Relaxed structures: amorphous SiO2/HfO2 with an oxide layer of 50% V and 50% Yb

Each slab has the added oxide between SiO2 below and HfO2 above. Learned potentials melted, quenched and relaxed it. DFT then relaxed only its middle, for up to 12 steps.

A slab (Hf24O112Si24V4Yb4), relaxed in r2SCAN:
168
Lattice="10.5 0 0 0 10.5 0 0 0 30" pbc="T T F"
O 0.84 8.941 5.445
O 9.098 7.178 5.687
O 3.725 9.862 5.708
O 5.346 7.885 5.764
O 8.989 4.465 5.95
O 6.382 10.398 5.899
O 1.665 0.791 6.012
O 8.192 1.866 6.105
O 4.191 5.452 6.14
Si 2.143 9.735 6.149
O 2.261 3.598 6.176
O 6.791 5.821 6.165
Si 9.937 8.491 6.224
Si 5.168 9.394 6.332
O 8.937 9.77 6.314
Si 8.383 5.905 6.434
Si 7.77 0.373 6.613
Si 5.375 6.476 6.563
Si 1.586 2.216 6.774
Si 9.028 3.075 6.801
O 0.037 2.566 6.98
Si 2.922 4.879 6.968
O 1.899 6.135 7.207
O 2.336 8.826 7.51
O 10.449 7.977 7.679
Si 1.474 7.513 7.987
O 5.347 9.317 7.96
O 8.534 5.994 8.059
O 7.542 0.557 8.208
O 2.355 1.893 8.16
O 5.153 6.781 8.16
O 8.458 3.424 8.299
O 3.437 4.273 8.399
Si 5.214 8.133 9.075
Si 2.932 2.97 9.214
Si 8.52 4.809 9.17
O 1.546 7.334 9.578
O 9.639 10.38 9.604
Si 8.222 0.651 9.7
O 4.129 2.138 9.881
O 3.838 8.364 9.925
O 9.921 4.512 10.047
O 0.474 1.861 10.127
O 6.276 8.331 10.245
O 1.969 3.75 10.278
O 7.339 4.632 10.295
O 1.646 9.884 10.414
O 8.312 2.133 10.514
Si 2.334 8.415 10.498
Si 0.334 0.327 10.641
Si 0.451 3.383 10.72
O 7.45 10.429 10.908
Si 7.362 3.269 11.211
Si 6.183 9.566 11.334
O 4.946 0.128 11.405
Si 4.602 1.747 11.378
O 5.978 2.605 11.585
O 2.26 7.88 12.02
O 10.341 0.314 12.168
O 0.309 3.218 12.339
O 3.564 2.278 12.433
O 8.034 3.581 12.72
O 6.38 8.838 12.75
O 2.467 5.241 12.768
Si 2.21 6.731 13.143
Yb 9.239 1.546 13.33
Yb 2.158 3.319 13.475
O 6.527 5.691 13.679
O 8.762 7.96 13.657
Si 7.641 4.597 14.006
O 0.742 6.947 13.985
Si 7.487 8.985 13.97
O 8.008 10.498 14.077
O 2.359 1.008 14.246
O 3.295 7.238 14.308
O 9.036 5.396 14.394
Si 9.651 6.901 14.46
Hf 5.285 6.798 14.822
O 0.05 2.127 15.117
O 6.623 8.256 15.145
O 7.141 3.523 15.155
O 0.467 9.79 15.154
V 1.199 0.781 15.358
O 4.803 4.773 15.459
O 4.437 2.171 15.592
O 1.972 4.24 15.665
Yb 1.763 8.179 15.696
O 9.82 7.44 16.036
V 5.652 3.143 16.176
O 3.272 9.344 16.556
O 4.787 6.971 16.7
Hf 0.858 3.197 16.927
O 1.824 1.334 16.956
O 9.522 4.085 17.011
Hf 3.45 5.187 16.955
O 2.21 6.861 17.222
Yb 4.032 0.68 17.299
O 6.047 1.911 17.433
V 9.585 8.017 17.739
O 5.074 4.001 17.769
O 7.362 5.506 17.859
O 8.167 8.922 17.883
O 0.422 9.084 17.886
O 2.449 3.749 18.086
Hf 3.799 8.033 18.125
V 8.638 4.675 18.355
O 9.86 6.296 18.368
O 5.23 9.653 18.471
O 3.876 6.069 18.779
O 0.364 2.73 18.983
O 7.895 2.998 19.032
O 2.741 9.726 19.164
O 4.068 1.55 19.436
Hf 5.693 2.952 19.376
Hf 2.361 2.899 19.909
O 9.568 8.276 19.89
Hf 7.887 9.603 19.862
Hf 0.846 9.72 19.856
O 9.478 0.476 19.966
Hf 9.377 2.487 20.222
O 9.322 4.661 20.178
O 4.038 3.961 20.25
Hf 0.021 6.281 20.268
O 4.292 7.982 20.275
Hf 4.572 9.955 20.292
O 6.544 0.742 20.469
O 6.318 4.666 20.546
Hf 4.601 5.873 20.518
O 1.528 1.052 20.619
O 1.414 4.71 20.604
O 1.379 7.883 20.614
O 6.806 8.227 20.62
O 2.969 2.761 22.176
O 8.218 2.772 22.168
O 2.971 6.267 22.174
O 8.221 6.258 22.167
O 2.967 9.763 22.175
O 8.216 9.76 22.167
O 0.444 2.765 22.362
O 5.692 2.765 22.362
O 0.447 6.266 22.367
O 5.694 6.264 22.36
O 0.441 9.765 22.361
O 5.69 9.765 22.363
Hf 6.81 8.015 22.65
Hf 1.561 1.015 22.658
Hf 6.807 1.015 22.65
Hf 1.564 4.515 22.658
Hf 6.815 4.515 22.653
Hf 1.563 8.016 22.66
Hf 4.229 2.763 23.758
Hf 9.476 2.764 23.751
Hf 4.231 6.263 23.756
Hf 9.476 6.262 23.753
Hf 4.226 9.763 23.759
Hf 9.474 9.763 23.751
O 2.935 1.013 24.13
O 8.184 1.016 24.116
O 2.94 4.516 24.128
O 8.187 4.517 24.128
O 2.938 8.016 24.131
O 8.185 8.012 24.119
O 0.124 1.014 24.18
O 5.377 1.014 24.182
O 0.129 4.513 24.182
O 5.382 4.514 24.18
O 0.126 8.016 24.183
O 5.38 8.013 24.179

A slab (Hf24O112Si24V4Yb4), relaxed in r2SCAN:
168
Lattice="10.5 0 0 0 10.5 0 0 0 30" pbc="T T F"
O 9.739 0.756 5.41
O 1.187 9.284 5.54
O 9.006 8.667 5.738
O 8.738 3.546 5.837
O 8.251 6.157 5.822
Si 10.173 9.781 5.996
O 3.973 8.956 6.139
O 2.245 6.961 6.197
O 6.047 0.08 6.255
Si 9.345 2.083 6.321
O 5.645 2.652 6.346
O 3.972 4.904 6.346
O 6.487 8.022 6.408
Si 2.411 8.58 6.412
Si 8.047 7.609 6.535
Si 8.325 4.835 6.758
Si 5.438 9.182 6.814
O 3.032 2.526 6.864
O 0.265 2.458 6.987
Si 4.377 3.445 6.978
Si 6.451 1.424 7.059
Si 2.793 5.747 7.125
O 8.058 1.578 7.181
Si 1.647 2.975 7.619
O 1.712 4.614 7.597
O 6.914 4.845 7.605
O 10.213 9.863 7.617
O 9.506 5.06 7.871
O 2.159 9.079 7.947
O 8.411 7.379 8.144
O 3.34 6.514 8.438
O 4.755 3.789 8.538
O 0.404 7.352 8.541
O 5.422 9.258 8.457
O 5.941 1.275 8.591
Si 0.667 8.96 8.561
Si 9.608 6.411 8.769
O 1.731 2.239 9.048
Si 6.05 4.673 8.986
Si 6.081 10.376 9.441
O 7.681 10.179 9.696
O 9.748 1.466 9.786
O 5.185 5.739 9.918
Si 3.685 6.424 9.996
O 10.432 9.454 9.957
Si 0.622 2.235 10.246
O 7.167 4.32 10.188
Si 9.139 0.035 10.323
O 0.345 3.817 10.313
O 9.911 6.101 10.351
O 2.27 5.777 10.618
O 4.032 7.765 10.804
O 2.447 9.822 10.755
O 5.179 10.236 10.77
Si 0.741 5.251 10.893
Si 3.873 9.336 11.223
O 1.106 1.661 11.681
Si 7.133 4.611 11.802
O 9.226 10.411 11.896
Yb 0.786 9.882 12.063
O 6.805 6.181 12.252
O 5.894 3.732 12.408
O 0.581 5.057 12.497
O 3.055 3.653 12.603
O 8.527 4.241 12.592
O 3.885 9.417 12.857
O 0.243 7.926 12.994
V 4.462 3.576 13.444
Si 9.881 4.569 13.447
Yb 1.708 2.091 13.693
V 6.736 6.976 13.836
O 1.121 0.129 13.969
O 8.082 8.066 13.962
O 3.976 1.98 14.264
V 9.796 7.577 14.297
O 5.298 7.829 14.317
O 10.414 3.318 14.377
Si 4.437 9.261 14.361
O 9.69 5.824 14.484
O 4.402 4.75 14.639
O 5.582 10.418 14.667
O 7.056 5.767 14.91
O 6.352 2.542 15.113
Si 5.24 1.393 15.213
O 3.272 9.4 15.431
O 2.723 6.733 15.558
O 10.378 8.345 15.663
Yb 1.346 9.948 15.891
O 1.572 1.654 15.987
O 2.358 4.121 16.201
Yb 6.856 4.16 16.349
V 3.427 5.494 16.276
Hf 10.369 3.002 16.475
O 4.654 1.365 16.737
O 9.324 1.471 16.849
O 5.192 5.536 16.846
O 8.974 4.4 16.973
Hf 2.914 2.39 17.344
O 1.004 2.927 18.171
O 3.06 6.015 18.195
O 4.097 9.367 18.32
O 10.426 9.83 18.286
O 6.992 1.674 18.43
Hf 8.722 0.498 18.526
O 3.99 3.725 18.462
O 6.932 4.337 18.531
O 7.112 9.654 18.463
O 0.294 5.548 18.589
Hf 5.304 0.438 18.733
O 7.011 6.763 18.663
Hf 8.746 5.661 18.767
O 3.379 1.288 18.916
Hf 5.218 5.629 18.896
Si 1.744 5.922 19.182
O 9.103 2.074 19.809
O 1.73 7.439 19.777
O 9.092 7.427 19.787
Hf 7.128 3 20.021
Hf 7.089 8.355 19.956
Hf 3.551 8.66 20.013
Hf 0.121 8.856 20.004
Hf 0.322 3.195 20.082
O 5.04 7.25 20.062
Hf 3.692 2.829 20.249
O 5.449 1.866 20.343
O 8.834 4.562 20.418
O 1.938 4.792 20.387
O 5.385 9.782 20.503
O 8.833 9.897 20.466
O 5.363 4.463 20.558
O 1.872 9.787 20.565
O 1.796 2.199 20.673
O 0.1 3.46 22.162
O 3.624 3.461 22.165
O 7.112 3.458 22.168
O 0.115 8.711 22.16
O 3.634 8.712 22.158
O 7.124 8.709 22.163
O 0.115 0.738 22.354
O 3.62 0.74 22.352
O 7.118 0.74 22.36
O 0.117 5.986 22.36
O 3.622 5.987 22.361
O 7.118 5.989 22.366
Hf 1.867 4.88 22.645
Hf 1.869 10.129 22.638
Hf 5.371 10.125 22.642
Hf 8.866 10.124 22.644
Hf 5.37 4.874 22.654
Hf 8.864 4.874 22.651
Hf 0.111 2.212 23.745
Hf 3.616 2.21 23.746
Hf 0.12 7.463 23.746
Hf 3.625 7.465 23.746
Hf 7.114 2.211 23.753
Hf 7.123 7.465 23.753
O 1.859 3.51 24.112
O 5.364 3.508 24.131
O 8.858 3.508 24.129
O 1.875 8.763 24.11
O 5.375 8.761 24.121
O 8.871 8.761 24.123
O 1.865 1.07 24.163
O 5.362 1.065 24.169
O 8.867 1.065 24.171
O 1.871 6.323 24.169
O 5.37 6.319 24.177
O 8.873 6.318 24.175

A slab (Hf24O112Si24V4Yb4), relaxed in r2SCAN:
168
Lattice="10.5 0 0 0 10.5 0 0 0 29" pbc="T T F"
O 0.157 7.94 5.045
O 8.508 2.124 5.078
O 2.84 7.321 5.128
O 8 7.351 5.088
O 0.565 1.267 5.232
O 2.162 9.77 5.242
O 5.884 2.443 5.317
O 5.411 6.386 5.293
O 3.276 1.653 5.449
O 7.429 4.682 5.446
O 9.048 9.944 5.443
Si 1.643 8.293 5.625
Si 9.534 1 5.711
Si 9.2 8.319 5.694
Si 7.337 3.072 5.751
Si 6.974 6.236 5.764
Si 1.981 0.748 5.857
Si 3.934 6.487 5.987
O 3.195 5.057 6.212
Si 4.66 1.943 6.267
O 4.979 0.571 7.083
O 1.437 8.235 7.222
O 9.583 1.3 7.314
O 9.196 7.953 7.297
O 7.467 2.858 7.359
O 4.41 3.12 7.356
O 7.012 6.582 7.365
O 4.149 7.168 7.429
O 1.915 0.639 7.503
Si 3.121 4.091 7.5
O 1.792 3.168 7.632
O 7.395 0.229 7.929
Si 8.22 1.629 8.117
Si 5.835 0.018 8.336
Si 8.152 7.243 8.326
O 5.527 8.978 8.489
Si 1.863 1.843 8.595
Si 4.351 7.972 8.783
Si 1.523 8.339 8.785
O 3.277 4.888 8.887
O 9.095 6.167 9.13
O 3.024 8.812 9.173
O 1.36 6.824 9.374
O 3.159 1.651 9.539
O 7.615 8.174 9.525
O 0.425 9.266 9.516
O 5.539 0.792 9.721
O 8.368 1.86 9.683
O 0.703 1.896 9.751
O 4.691 6.902 9.947
Si 3.992 5.463 10.201
Si 4.181 0.968 10.6
O 8.457 4.253 10.6
O 5.168 4.435 10.601
Si 9.074 5.695 10.682
Si 8.346 2.733 11.028
Si 1.375 6.523 10.955
Si 0.145 9.228 11.129
Si 7.746 8.254 11.166
O 0.137 5.481 11.32
O 2.781 5.768 11.304
Si 0.624 1.654 11.373
O 9.078 9.174 11.446
O 3.777 10.218 11.477
O 8.241 6.73 11.58
O 4.446 2.155 11.729
O 0.969 7.917 11.692
O 0.716 0.092 11.755
O 6.937 2.641 11.793
Si 5.51 3.396 11.796
O 9.673 2.288 11.864
O 6.476 8.772 11.938
O 1.628 2.465 12.338
Yb 4.671 9.119 13.042
O 5.132 4.148 13.129
Yb 0.441 4.084 13.32
O 8.919 4.389 13.583
Yb 3.335 2.1 13.825
O 2.868 8.056 13.751
O 2.596 4.445 14.159
O 5.585 7.144 14.298
O 4.306 0.231 14.4
Hf 4.663 5.308 14.669
V 2.149 8.371 15.268
O 1.919 2.155 15.405
O 8.445 6.751 15.429
O 4.451 3.131 15.462
O 0.144 4.344 15.456
Hf 8.542 4.642 15.466
O 6.411 4.697 15.486
V 6.915 7.649 15.51
O 1.644 9.963 15.554
O 7.042 9.431 15.668
O 1.061 7.178 15.863
O 7.765 2.733 16.076
Hf 1.973 4.1 16.128
O 9.829 0.882 16.207
O 3.566 5.496 16.347
V 5.926 3.076 16.411
O 3.554 8.247 16.373
Yb 4.403 10.277 16.536
Hf 7.942 0.668 16.57
O 5.885 1.322 16.718
O 6.224 7.107 16.848
Hf 1.145 1.026 16.97
O 9.019 5.096 17.53
Hf 10.161 6.906 17.647
O 1.835 2.884 17.847
O 1.434 5.411 17.799
Hf 2.969 6.803 17.787
O 2.789 0.116 17.903
O 5.529 3.805 17.876
O 9.137 8.553 17.865
O 5.474 9.256 18.166
O 1.505 8.02 18.292
O 8.057 0.664 18.463
O 0.355 0.345 18.79
O 5.659 6.747 19.261
Hf 2.002 4.151 19.441
O 3.413 5.693 19.352
Hf 9.053 9.759 19.432
Hf 9.04 4.658 19.542
O 9.921 6.366 19.52
Hf 1.849 9.623 19.486
V 5.544 8.434 19.59
Hf 5.277 4.734 19.658
O 0.14 3.569 20.03
O 7.167 4.001 20.011
O 3.736 8.648 20.022
O 3.761 3.379 20.088
O 7.224 8.793 20.099
O 0.173 8.826 20.215
O 1.939 4.74 21.72
O 5.436 4.747 21.717
O 8.938 4.741 21.715
O 1.94 9.988 21.718
O 5.437 9.995 21.715
O 8.934 9.991 21.716
O 1.937 2.211 21.911
O 5.437 2.219 21.909
O 8.938 2.214 21.911
O 1.937 7.461 21.913
O 5.437 7.468 21.916
O 8.938 7.463 21.906
Hf 0.188 3.328 22.201
Hf 3.686 3.331 22.2
Hf 7.188 3.332 22.198
Hf 0.188 8.577 22.198
Hf 3.686 8.58 22.203
Hf 7.188 8.582 22.199
Hf 1.937 0.742 23.303
Hf 5.437 0.745 23.299
Hf 8.936 0.743 23.301
Hf 1.937 5.991 23.304
Hf 5.436 5.995 23.304
Hf 8.937 5.994 23.298
O 0.187 1.889 23.73
O 3.686 1.891 23.727
O 7.186 1.892 23.724
O 0.187 4.698 23.672
O 3.688 4.699 23.675
O 7.188 4.7 23.672
O 0.184 7.14 23.727
O 3.685 7.141 23.731
O 7.19 7.142 23.726
O 0.185 9.947 23.669
O 3.688 9.949 23.676
O 7.187 9.95 23.674

A slab (Hf24O112Si24V4Yb4), relaxed in r2SCAN:
168
Lattice="10.5 0 0 0 10.5 0 0 0 30" pbc="T T F"
O 2.934 7.616 5.252
O 2.021 5.082 5.406
O 2.283 10.496 5.621
O 10.009 3.853 5.771
O 4.697 5.555 5.811
Si 3.159 6.142 5.936
O 1.854 2.555 6.026
O 7.084 4.106 6.027
Si 2.674 8.983 6.134
Si 1.091 3.98 6.204
O 6.705 0.15 6.385
Si 2.622 1.268 6.604
O 4.266 1.364 6.592
Si 8.585 3.684 6.618
O 9.384 10.019 6.581
Si 6.032 5.204 6.701
O 4.204 9.258 6.712
Si 5.177 0.056 6.991
O 8.49 2.088 6.961
O 6.965 6.523 6.954
O 1.292 8.655 6.966
Si 8.154 0.487 7.112
O 9.471 7.399 7.184
Si 10.236 8.835 7.377
O 2.877 6.383 7.524
O 1.141 4.42 7.771
O 8.774 4.814 7.798
Si 8.352 6.4 7.817
O 2.164 1.002 8.164
O 5.543 4.683 8.174
Si 2.068 5.465 8.587
O 5.476 10.496 8.554
O 8.065 0.122 8.69
O 10.206 9.215 8.958
O 4.569 2.467 9.123
O 7.97 6.806 9.319
Si 4.723 4.074 9.443
O 1.164 6.573 9.436
O 3.182 4.687 9.472
Si 2.452 0.19 9.596
Si 5.201 1.109 9.748
O 2.329 9.03 9.748
Si 8.962 9.922 9.804
O 3.891 0.304 10.411
O 1.466 1.026 10.516
Si 1.544 7.772 10.473
Si 7.389 7.503 10.666
O 8.132 8.946 10.726
O 9.418 0.613 10.759
O 5.514 4.252 10.816
O 5.821 7.753 10.822
O 6.28 1.429 10.863
Si 0.17 1.354 11.371
O 10.335 2.909 11.428
O 2.51 6.932 11.538
O 0.485 8.549 11.495
O 8.05 6.686 11.888
Yb 4.482 8.85 11.961
Yb 6.511 3.055 12.189
O 0.534 5.234 12.38
Si 10.198 3.872 12.748
Si 1.968 5.903 12.741
O 0.515 0.554 12.781
O 8.584 4.315 12.801
Si 0.96 9.446 12.786
O 3.012 4.67 12.974
O 2.554 9.291 12.968
Si 8.074 5.853 13.248
O 5.564 10.192 13.199
O 4.815 2.766 13.557
O 6.493 5.545 13.628
O 7.352 1.645 13.732
O 4.58 7.645 13.758
O 0.157 3.004 13.972
O 1.877 6.743 14.089
V 3.713 3.767 14.321
O 0.419 9.084 14.258
V 6.632 0.278 14.354
O 8.932 6.517 14.4
V 5.426 6.504 14.749
O 7.831 9.63 14.653
Hf 2.421 8.35 15.047
Yb 0.848 1.317 15.051
O 2.588 2.888 15.305
O 4.581 4.902 15.294
O 2.818 0.016 15.352
Yb 9.291 8.266 15.458
O 6.524 7.217 15.702
O 5.504 0.579 16.015
O 3.882 7.272 16.147
Si 3.848 0.392 16.541
O 1.134 8.055 16.503
O 0.222 2.615 16.641
O 0.14 0.057 16.772
O 8.039 1.106 16.84
O 2.373 5.154 16.884
Si 6.601 0.717 17.375
O 3.38 1.659 17.466
Hf 1.865 3.296 17.497
V 3.531 6.216 17.483
O 3.951 9.608 17.489
O 9.012 8.386 17.591
Hf 9.679 1.54 17.991
Hf 0.428 8.992 18.135
O 6.596 9.794 18.132
O 5.923 1.855 18.247
O 4.92 5.484 18.181
O 8.825 3.183 18.831
O 2.869 7.191 18.782
O 0.667 4.57 18.85
O 0.971 1.978 19.084
O 3.012 3.559 19.106
O 7.743 6.319 19.072
Hf 7.641 8.425 19.089
Hf 4.376 2.175 19.389
Hf 4.062 9.061 19.374
O 1.99 9.711 19.378
O 9.909 10.421 19.362
Hf 9.227 4.93 19.5
O 0.121 7.514 19.602
O 5.645 7.742 19.565
Hf 5.974 5.741 19.926
O 5.449 3.636 20.25
O 4.836 0.222 20.313
Hf 1.371 3.555 20.543
Hf 1.702 6.861 20.57
Hf 0.913 0.438 20.66
O 7.721 9.355 20.83
O 2.731 1.801 20.893
O 2.687 5.187 20.927
O 7.77 4.668 21.047
O 3.25 8.207 21.05
O 10.393 5.068 21.174
O 10.402 1.985 21.379
O 5.293 5.707 21.874
Hf 6.278 10.277 21.882
O 7.056 1.914 22.075
Hf 6.291 3.735 22.115
O 7.758 6.974 22.356
O 5.694 8.474 22.501
O 2.167 10.282 22.499
O 1.802 3.638 22.625
O 2.021 6.898 22.639
O 10.177 10.257 22.623
Hf 3.378 1.646 22.761
Hf 8.984 1.503 22.914
O 4.426 3.464 22.914
Hf 3.321 5.259 22.939
Hf 9.017 5.326 22.879
O 10.063 7.116 22.877
Hf 3.609 8.683 22.948
O 9.672 3.422 23.118
O 4.605 0.107 23.186
Hf 8.68 8.626 23.284
O 7.677 10.419 23.282
O 7.108 4.838 23.659
Hf 6.234 6.702 23.738
O 4.239 6.849 23.999
Hf 0.985 10.356 24.212
Hf 0.809 3.471 24.319
Hf 0.923 7.009 24.338
O 2.197 1.687 24.424
O 10.193 1.506 24.606
O 2.19 5.113 24.647
O 2.278 8.734 24.578
O 10.213 5.296 24.659
O 7.51 7.829 24.689
O 10.251 8.766 24.763

A slab (Hf24O112Si24V4Yb4), relaxed in r2SCAN:
168
Lattice="10.5 0 0 0 10.5 0 0 0 30" pbc="T T F"
O 0.076 7.246 5.308
O 2.615 6.814 5.484
O 7.717 6.801 5.837
O 3.907 4.44 5.888
O 1.752 9.341 5.949
O 5.443 2.107 5.974
O 6.523 4.466 6.025
O 3.986 0.092 6.134
O 5.176 6.732 6.126
Si 1.427 7.761 6.059
Si 9.23 7.217 6.237
Si 3.738 6.014 6.316
O 6.92 10.473 6.32
O 9.103 8.836 6.423
Si 5.208 3.607 6.451
Si 6.545 5.991 6.593
Si 5.449 0.635 6.654
Si 2.524 10.424 6.881
O 1.488 1.186 7.107
Si 8.323 10.082 7.09
O 9.348 0.839 7.292
O 10.342 3.313 7.321
O 9.539 5.99 7.281
O 1.266 7.563 7.676
Si 0.108 1.765 7.802
O 3.376 6.123 7.901
O 5.057 3.62 8.068
Si 10.142 4.735 8.102
O 6.45 5.825 8.244
O 5.37 0.556 8.273
O 2.964 9.984 8.4
O 7.96 9.428 8.517
O 1.083 5.178 8.712
Si 2.001 6.512 8.672
Si 5.653 4.68 9.131
Si 4.172 0.146 9.279
O 0.176 1.645 9.396
O 9.664 4.074 9.612
O 3.444 1.559 9.694
O 4.496 5.439 10.046
O 2.075 7.246 10.08
Si 8.199 9.233 10.102
O 6.374 3.804 10.298
Si 0.051 2.919 10.39
O 9.312 8.105 10.448
O 6.815 8.552 10.529
O 4.651 9.943 10.63
O 1.59 3.144 10.906
O 8.463 0.101 10.977
Si 2.923 2.181 11.081
Si 5.567 8.894 11.454
Si 4.355 6.007 11.574
O 4.756 7.546 11.61
O 9.654 2.395 11.691
O 4.175 2.944 11.729
O 8.54 5.772 11.709
Si 1.844 7.263 11.689
Si 5.668 3.57 11.796
Si 9.261 7.186 11.822
O 2.575 0.957 12.072
Si 9.341 0.776 12.182
O 2.837 6.062 12.179
O 0.342 6.992 12.177
O 2.259 8.757 12.186
O 0.222 10.426 12.204
O 5.343 5.06 12.442
Si 1.752 10.211 12.645
O 6.765 2.888 12.696
Yb 8.479 4.079 12.838
O 6.139 9.372 12.905
O 8.491 8.08 12.971
O 8.81 0.906 13.683
Si 7.121 8.394 13.803
O 6.187 7.054 13.996
O 10.131 4.834 14.052
O 1.98 10.277 14.263
O 7.627 4.862 14.763
V 6.167 5.72 15.147
O 7.542 8.993 15.24
O 4.713 4.74 15.466
V 9.642 5.134 15.625
Yb 8.542 0.287 15.681
V 2.364 0.667 15.72
O 3.78 1.685 15.823
O 1.026 1.706 15.984
O 9.185 6.703 16.102
O 9.023 3.498 16.399
O 6.93 1.524 16.5
O 6.489 6.591 16.512
O 0.5 4.755 16.596
Hf 4.34 3.314 16.821
O 2.405 10.073 16.967
O 6.441 3.984 17.233
O 9.36 9.439 17.161
V 7.71 2.776 17.321
Hf 7.987 7.833 17.391
Hf 0.376 2.907 17.5
O 9.282 1.505 17.64
O 2.533 3.65 17.577
O 6.519 9.033 17.797
O 4.8 3.174 18.795
O 7.475 6.221 18.845
O 0.928 1.175 18.887
O 1.195 6.373 18.89
Hf 9.654 10.285 18.93
O 4.394 0.788 19.102
O 7.848 3.174 19.115
O 4.342 5.618 19.103
Yb 2.559 10.156 19.124
Hf 2.421 4.881 19.247
Hf 6.171 4.64 19.348
O 7.74 0.341 19.427
O 0.528 3.682 19.385
O 8.886 8.341 19.373
O 4.035 8.757 19.443
Hf 5.816 9.854 19.394
O 0.769 9.18 19.897
Hf 0.713 7.278 20.511
Hf 4.387 2.164 20.58
Yb 4.462 7.156 20.613
Hf 7.814 7.169 20.599
Hf 7.661 1.891 20.69
Hf 1.023 2.182 20.662
O 2.731 3.407 20.659
O 6.304 8.471 20.732
O 6.106 3.287 20.912
O 9.647 1.226 21.006
O 2.585 0.878 21.086
O 6.217 5.879 21.091
O 2.466 6.244 21.079
O 9.597 6.259 21.147
O 5.989 0.776 21.158
O 0.848 2.056 22.783
O 4.338 2.055 22.783
O 7.845 2.051 22.781
O 0.851 7.303 22.764
O 4.334 7.303 22.765
O 7.844 7.297 22.762
O 0.846 4.774 22.976
O 4.346 4.774 22.976
O 7.846 4.769 22.967
O 0.849 10.027 22.966
O 4.344 10.028 22.966
O 7.846 10.024 22.959
Hf 6.097 5.885 23.25
Hf 9.596 5.884 23.25
Hf 2.596 0.647 23.264
Hf 6.096 0.641 23.258
Hf 9.598 0.641 23.259
Hf 2.596 5.891 23.255
Hf 7.846 8.55 24.346
Hf 0.846 3.304 24.37
Hf 4.346 3.304 24.37
Hf 7.846 3.302 24.366
Hf 0.848 8.551 24.351
Hf 4.344 8.553 24.351
O 2.595 2.008 24.746
O 6.096 2.006 24.736
O 9.596 2.004 24.738
O 2.595 7.258 24.729
O 6.094 7.257 24.716
O 9.597 7.254 24.718
O 9.592 4.449 24.788
O 2.596 4.453 24.789
O 6.099 4.45 24.788
O 2.596 9.701 24.782
O 6.098 9.697 24.778
O 9.595 9.694 24.776
